Relaxed crystal structures

PdSe2 (C2/c), relaxed in optB86b-vdW:
{"group": "C2/c", "cell": {"a": 11.556, "b": 3.99, "c": 6.676, "beta": 127.84}, "sites": [["Pd", "4c", 0.25, 0.25, 0], ["Se", "8f", 0.3916, 0.8127, 0.3333]]}

PdBr2 (C2/m), relaxed in optB86b-vdW:
{"group": "C2/m", "cell": {"a": 7.205, "b": 3.579, "c": 6.843, "beta": 113.49}, "sites": [["Pd", "2a", 0, 0, 0], ["Br", "4i", 0.5737, 0, 0.2669]]}

PdSeS (P21), relaxed in optB86b-vdW:
{"group": "P2_1", "cell": {"a": 5.739, "b": 5.596, "c": 4.069, "beta": 109.44}, "sites": [["Pd", "2a", 0.2579, 0, -0.0015], ["S", "2a", 0.591, 0.1137, 0.8207], ["Se", "2a", 0.9089, 0.9, 0.1943]]}

PdBrCl (P-1), relaxed in optB86b-vdW:
{"group": "P-1", "cell": {"a": 4.027, "b": 6.947, "c": 6.621, "alpha": 93.41, "beta": 109.74, "gamma": 60.97}, "sites": [["Pd", "1a", 0, 0, 0], ["Pd", "1c", 0, 0.5, 0], ["Br", "2i", 0.1554, 0.2223, 0.2815], ["Cl", "2i", 0.1468, 0.7228, 0.2486]]}

PdSBr (C2/m), relaxed in optB86b-vdW:
{"group": "C2/m", "cell": {"a": 7.496, "b": 3.472, "c": 11.233, "beta": 110.55}, "sites": [["Pd", "4i", 0.0953, 0.5, 0.2016], ["S", "4i", 0.1333, 0, 0.0772], ["Br", "4i", 0.0708, 0, 0.356]]}

Pd3S4Br2 (C2/m), relaxed in optB86b-vdW:
{"group": "C2/m", "cell": {"a": 7.367, "b": 3.479, "c": 15.5, "beta": 106.17}, "sites": [["Pd", "2a", 0, 0, 0], ["Pd", "4i", 0.1283, 0, 0.2881], ["S", "4i", 0.9315, 0.5, 0.0886], ["S", "4i", 0.1808, 0.5, 0.1998], ["Br", "4i", 0.0897, 0.5, 0.398]]}

Pd3S4Br2 (C2/m), relaxed in optB86b-vdW:
{"group": "C2/m", "cell": {"a": 12.493, "b": 3.458, "c": 8.971, "beta": 91.8}, "sites": [["Pd", "2a", 0, 0, 0], ["Pd", "4i", 0.7392, 0, 0.2969], ["S", "4i", 0.8736, 0.5, 0.0233], ["S", "4i", 0.8574, 0.5, 0.2577], ["Br", "4i", 0.6025, 0.5, 0.3623]]}

Pd3Se4Cl2 (C2/m), relaxed in optB86b-vdW:
{"group": "C2/m", "cell": {"a": 12.979, "b": 3.527, "c": 8.632, "beta": 88.04}, "sites": [["Pd", "2a", 0, 0, 0], ["Pd", "4i", 0.715, 0, 0.3242], ["Se", "4i", 0.8677, 0.5, 0.0188], ["Se", "4i", 0.8425, 0.5, 0.302], ["Cl", "4i", 0.5885, 0.5, 0.3517]]}

Pd3S4Br2 (C2/m), relaxed in optB86b-vdW:
{"group": "C2/m", "cell": {"a": 12.378, "b": 3.464, "c": 10.833, "beta": 124.81}, "sites": [["Pd", "2a", 0, 0, 0], ["Pd", "4i", 0.4153, 0, 0.3055], ["S", "4i", 0.2267, 0, 0.7399], ["S", "4i", 0.3607, 0, 0.9775], ["Br", "4i", 0.0857, 0, 0.3664]]}
